Relaxed point defects in GeSi4C5 (P21)

Each is one defect in a periodic cell, named by the atoms that it adds and removes. Nearby atoms may have rearranged, and its site needn't be the most stable one. Unless it was free, the lattice is the bulk crystal's, which may come from another functional.

One interstitial Ge atom (C40Ge9Si32, charge +4), loosely relaxed in r2SCAN:
81
Lattice="2.6875 -5.1009 7.759 -2.6875 -5.1009 -7.759 10.7492 0 0.001" pbc="T T T"
Si -0.913 -5.115 -7.718
C -1.732 -5.76 -6.182
C 3.669 -5.647 -6.213
Ge 1.774 -5.084 -6.213
Ge 7.156 -5.095 -6.214
C 6.223 -5.77 -4.587
C 0.833 -5.666 -4.57
Si -0.945 -5.077 -4.626
Si 4.496 -5.084 -4.633
C -0.917 -3.185 -4.647
C 4.499 -3.192 -4.627
C 7.192 -3.22 -3.166
Si 8.918 -7.642 -3.113
C 3.566 -5.717 -3.115
C 8.927 -5.748 -3.106
Si 1.784 -5.082 -3.078
Si 7.16 -5.101 -3.095
C 1.817 -3.208 -3.143
Si 3.572 -2.586 -3.108
Si 8.939 -2.547 -3.11
Si 3.615 -7.571 -3.041
C 4.413 -8.323 -1.564
C 9.756 -8.315 -1.57
Ge 6.27 -7.625 -1.552
Si 4.468 -5.075 -1.59
Si 9.805 -5.098 -1.579
C 9.766 -3.214 -1.563
Ge 6.265 -2.532 -1.577
Ge 0.829 -7.638 -1.51
C 0.869 -5.664 -1.55
C 6.247 -5.643 -1.532
C 4.402 -3.199 -1.547
Ge 0.868 -2.576 -1.524
C 3.487 -5.814 -0.169
Si 3.518 -7.725 -0.069
C 8.921 -5.75 -0.061
C 3.541 -0.652 -0.067
C 8.916 -0.655 -0.065
Si 7.189 -10.16 -0.022
C 7.197 -8.286 0.048
Si 8.948 -7.632 -0.005
Si 1.762 -5.094 0.007
Si 7.18 -5.073 -0.01
C 7.189 -3.188 0.047
Si 3.545 -2.549 -0.03
Si 8.952 -2.536 -0.023
C 1.784 -8.336 0.051
C 1.811 -3.22 0.084
Si 6.36 -2.358 1.443
C 9.856 -8.208 1.535
C 4.469 -8.141 1.539
Ge 4.403 -5.744 1.456
Ge 9.871 -5.088 1.529
C 9.842 -3.103 1.536
Si 6.336 -7.724 1.58
Si 0.897 -7.646 1.574
C 0.978 -5.759 1.559
C 6.383 -5.785 1.57
C 4.491 -2.894 1.566
Si 0.89 -2.54 1.573
Ge 5.285 -4.018 2.864
Si 8.984 -7.678 3.101
Si 1.765 -5.09 3.122
C 1.769 -3.185 3.115
C 7.106 -3.196 3.102
Si 8.984 -2.541 3.089
Si 3.432 -2.387 3.114
Si 3.538 -7.721 3.155
C 3.527 -5.793 3.223
C 9.007 -5.788 3.168
Si 7.3 -5.252 3.158
C 4.521 -3.219 4.533
C 9.851 -3.213 4.587
C 6.257 -5.761 4.654
C 11.642 -5.744 4.653
Si 9.879 -5.096 4.671
Si 4.436 -5.215 4.785
C 8.948 -5.647 6.21
Si 7.161 -5.101 6.197
Si 12.494 -5.103 6.197
C 3.537 -5.687 6.278

One interstitial Ge atom (C40Ge9Si32, charge +2), loosely relaxed in r2SCAN:
81
Lattice="2.6875 -5.1009 7.759 -2.6875 -5.1009 -7.759 10.7492 0 0.001" pbc="T T T"
C -1.714 -5.765 -6.186
C 3.677 -5.704 -6.19
Ge 1.791 -5.088 -6.182
Ge 7.18 -5.092 -6.202
C 0.863 -5.758 -4.574
C 6.25 -5.76 -4.595
Si -0.895 -5.112 -4.633
Si 4.507 -5.09 -4.625
C -0.887 -3.215 -4.643
C 4.503 -3.201 -4.623
C 7.221 -3.221 -3.205
Si 3.573 -7.676 -3.102
Si 8.967 -7.655 -3.107
C 3.556 -5.78 -3.149
C 8.966 -5.754 -3.107
Si 1.792 -5.109 -3.088
Si 7.198 -5.117 -3.123
C 1.828 -3.227 -3.146
Si 8.973 -2.557 -3.123
Si 3.559 -2.53 -3.147
Ge 6.35 -2.427 -1.678
C 9.786 -8.317 -1.558
Ge 6.288 -7.677 -1.562
C 6.303 -5.702 -1.597
Si 4.435 -5.216 -1.639
Si 9.847 -5.105 -1.576
C 4.38 -3.18 -1.571
C 9.771 -3.215 -1.556
Ge 0.875 -2.543 -1.551
C 4.408 -8.305 -1.547
Ge 0.89 -7.643 -1.538
C 0.894 -5.654 -1.538
C 3.513 -5.808 -0.06
C 8.99 -5.789 -0.058
C 3.54 -0.603 -0.059
C 8.942 -0.648 -0.062
Si 1.771 -10.18 0.027
Si 7.2 -10.18 0.008
Si 3.557 -7.688 0.004
Si 8.978 -7.667 -0.005
Si 7.263 -5.205 -0.003
Si 1.783 -5.105 0.019
Si 9.001 -2.517 -0.003
Si 3.424 -2.426 0
C 1.805 -8.313 0.077
C 7.209 -8.305 0.071
Ge 5.342 -3.944 0.056
C 1.777 -3.213 0.079
C 7.233 -3.179 0.085
C 9.873 -8.209 1.544
C 4.491 -8.196 1.566
Si 6.312 -7.686 1.588
Si 0.921 -7.649 1.583
C 0.981 -5.759 1.579
C 6.378 -5.804 1.603
Ge 9.873 -5.096 1.565
C 9.858 -3.106 1.554
C 4.477 -3.039 1.58
Si 0.902 -2.548 1.596
Ge 4.415 -5.337 1.688
Si 6.381 -2.432 1.701
Si 3.562 -7.698 3.144
Si 8.966 -7.647 3.082
Si 1.774 -5.11 3.145
Si 7.191 -5.111 3.138
C 1.804 -3.207 3.119
Si 8.979 -2.544 3.117
C 8.94 -5.762 3.177
C 7.202 -3.203 3.155
Si 3.557 -2.536 3.151
C 3.503 -5.815 3.283
Si 9.876 -5.081 4.645
C 4.507 -3.22 4.601
C 9.907 -3.212 4.584
C 11.628 -5.757 4.664
C 6.258 -5.741 4.654
Si 4.478 -5.102 4.704
C 3.573 -5.657 6.243
C 8.954 -5.601 6.212
Si 7.14 -5.083 6.186
Si 12.524 -5.099 6.19

One interstitial Ge atom (C40Ge9Si32, charge +3, atomic moments summing to 0.7 μB), loosely relaxed in r2SCAN:
81
Lattice="2.6875 -5.1009 7.759 -2.6875 -5.1009 -7.759 10.7492 0 0.001" pbc="T T T"
C -1.718 -5.764 -6.187
C 3.675 -5.703 -6.191
Ge 1.79 -5.086 -6.183
Ge 7.178 -5.095 -6.198
C 0.863 -5.769 -4.584
C 6.247 -5.758 -4.583
Si -0.899 -5.116 -4.635
Si 4.508 -5.086 -4.632
C -0.885 -3.217 -4.642
C 4.503 -3.196 -4.621
C 3.55 -5.783 -3.161
C 7.221 -3.216 -3.201
Si 3.57 -7.683 -3.105
Si 8.967 -7.654 -3.103
C 8.961 -5.753 -3.101
Si 1.785 -5.112 -3.095
Si 7.195 -5.106 -3.115
C 1.83 -3.228 -3.143
Si 8.976 -2.554 -3.125
Si 3.561 -2.54 -3.142
Si 4.409 -5.241 -1.658
Ge 6.358 -2.406 -1.693
C 9.787 -8.32 -1.557
C 6.281 -5.673 -1.561
Si 9.855 -5.104 -1.58
C 9.767 -3.216 -1.554
C 4.407 -8.302 -1.547
Ge 6.282 -7.677 -1.55
Ge 0.889 -7.645 -1.54
C 0.899 -5.656 -1.541
C 4.394 -3.195 -1.54
Ge 0.873 -2.541 -1.548
C 3.53 -5.791 -0.063
C 9.007 -5.793 -0.059
C 8.933 -0.66 -0.059
C 3.54 -0.599 -0.058
Si 1.768 -10.176 0.027
Si 7.199 -10.179 0.012
Si 3.56 -7.688 0.004
Si 8.984 -7.676 -0.004
Si 7.295 -5.235 0.012
Si 1.781 -5.1 0.018
Ge 5.356 -3.922 0.028
Si 8.997 -2.529 -0.002
Si 3.418 -2.417 0.005
C 1.809 -8.306 0.075
C 7.211 -8.302 0.075
C 1.779 -3.211 0.08
C 7.196 -3.197 0.085
C 9.874 -8.212 1.548
C 4.491 -8.194 1.565
Si 0.922 -7.651 1.584
Si 6.31 -7.69 1.588
C 0.986 -5.761 1.577
C 6.377 -5.793 1.589
Ge 9.882 -5.095 1.57
C 9.851 -3.107 1.555
C 4.497 -3.045 1.551
Si 0.899 -2.545 1.595
Ge 4.423 -5.342 1.681
Si 6.376 -2.427 1.706
Si 3.564 -7.7 3.141
Si 8.968 -7.644 3.081
Si 1.773 -5.108 3.142
Si 7.194 -5.109 3.141
C 1.801 -3.207 3.118
Si 3.555 -2.551 3.147
Si 8.976 -2.54 3.12
C 8.942 -5.759 3.177
C 7.199 -3.204 3.152
C 3.511 -5.809 3.27
Si 9.877 -5.072 4.645
C 4.508 -3.225 4.597
C 9.902 -3.199 4.592
C 6.263 -5.75 4.66
C 11.63 -5.755 4.661
Si 4.481 -5.104 4.706
C 3.571 -5.658 6.24
C 8.953 -5.593 6.214
Si 7.138 -5.081 6.188
Si 12.522 -5.102 6.19

One interstitial Ge atom (C40Ge9Si32, charge +1, atomic moments summing to 0.7 μB), loosely relaxed in r2SCAN:
81
Lattice="2.6875 -5.1009 7.759 -2.6875 -5.1009 -7.759 10.7492 0 0.001" pbc="T T T"
C -1.704 -5.765 -6.192
C 3.726 -5.629 -6.199
Ge 1.802 -5.113 -6.192
Ge 7.184 -5.086 -6.213
C 6.264 -5.756 -4.603
C 0.866 -5.731 -4.558
Si -0.9 -5.122 -4.63
Si 4.525 -5.076 -4.613
C -0.922 -3.235 -4.643
C 4.52 -3.2 -4.615
C 7.204 -3.215 -3.176
Si 3.59 -7.656 -3.124
Si 8.966 -7.661 -3.117
C 3.586 -5.759 -3.129
C 8.964 -5.76 -3.11
Si 1.815 -5.11 -3.074
Si 7.198 -5.107 -3.125
C 1.844 -3.24 -3.126
Si 8.948 -2.554 -3.114
Si 3.575 -2.53 -3.139
C 4.428 -8.31 -1.582
C 9.783 -8.308 -1.561
Ge 0.885 -7.638 -1.552
Ge 6.291 -7.644 -1.576
C 6.303 -5.673 -1.601
Si 4.48 -5.122 -1.595
Si 9.844 -5.098 -1.581
C 4.38 -3.16 -1.563
C 9.782 -3.208 -1.564
Ge 6.29 -2.512 -1.585
C 0.89 -5.652 -1.537
Ge 0.89 -2.542 -1.539
Si 3.54 -7.737 -0.054
C 3.479 -5.886 -0.136
C 8.963 -5.759 -0.072
C 8.953 -0.645 -0.073
C 3.527 -0.535 -0.101
Si 1.761 -10.17 0.015
Si 7.213 -10.17 -0.026
C 7.219 -8.308 0.032
Si 8.97 -7.639 -0.011
Si 1.796 -5.102 0.012
Si 7.212 -5.123 -0.03
Si 8.991 -2.521 -0.009
Si 3.488 -2.363 -0.049
C 1.783 -8.316 0.072
C 1.829 -3.201 0.08
C 7.224 -3.164 0.085
Ge 5.103 -4.148 0.507
C 9.867 -8.194 1.544
C 9.876 -3.097 1.542
C 4.515 -2.682 1.532
C 4.489 -8.175 1.566
Si 6.371 -7.731 1.575
Si 0.915 -7.641 1.58
C 6.458 -5.872 1.585
C 0.983 -5.75 1.573
Ge 9.866 -5.086 1.552
Si 0.924 -2.55 1.584
Si 6.398 -2.359 1.625
Ge 4.38 -5.829 1.732
Si 8.972 -7.632 3.102
Si 1.772 -5.115 3.147
Si 7.189 -5.102 3.119
C 1.821 -3.21 3.111
C 7.19 -3.181 3.109
Si 3.579 -2.522 3.122
Si 8.98 -2.542 3.099
Si 3.522 -7.773 3.207
C 8.943 -5.747 3.173
C 3.456 -5.895 3.361
C 6.259 -5.735 4.633
C 4.518 -3.214 4.584
C 9.899 -3.214 4.576
C 11.618 -5.753 4.665
Si 4.484 -5.1 4.698
Si 9.863 -5.091 4.658
C 3.572 -5.654 6.238
C 8.947 -5.638 6.213
Si 7.154 -5.073 6.155
Si 12.525 -5.094 6.181
